Relaxed crystal structures

LiCo6SbN2 (Fm-3m), relaxed in r2SCAN:
{"group": "Fm-3m", "cell": {"a": 7.579}, "sites": [["Li", "4a", 0, 0, 0], ["Sb", "4b", 0.5, 0.5, 0.5], ["N", "8c", 0.25, 0.25, 0.25], ["Co", "24d", 0, 0.25, 0.25]]}
